Relaxed crystal structures

AmCmO3 (P3m1), relaxed in r2SCAN:
{"group": "P3m1", "cell": {"a": 3.82, "c": 5.9}, "sites": [["Am", "1b", "1/3", "2/3", 0.247], ["Cm", "1c", "2/3", "1/3", 0.7582], ["O", "1a", 0, 0, 0.021], ["O", "1b", "1/3", "2/3", 0.6611], ["O", "1c", "2/3", "1/3", 0.3667]]}

GdLuO3 (Cm), relaxed in r2SCAN:
{"group": "Cm", "cell": {"a": 14.092, "b": 3.454, "c": 8.594, "beta": 101.09}, "sites": [["Gd", "2a", 0.635, 0, 0.489], ["Gd", "2a", 0.3659, 0, 0.5151], ["Lu", "2a", 0.6915, 0, 0.1405], ["Gd", "2a", 0.3107, 0, 0.871], ["Lu", "2a", 0.9709, 0, 0.1855], ["Lu", "2a", 0.0324, 0, 0.8213], ["O", "2a", 0.1267, 0, 0.2767], ["O", "2a", 0.8767, 0, 0.7264], ["O", "2a", 0.826, 0, 0.0467], ["O", "2a", 0.1727, 0, 0.975], ["O", "2a", 0.7886, 0, 0.3785], ["O", "2a", 0.2105, 0, 0.6256], ["O", "2a", 0.4702, 0, 0.3395], ["O", "2a", 0.5327, 0, 0.6687], ["O", "2a", 0.4989, 0, 0.0034]]}
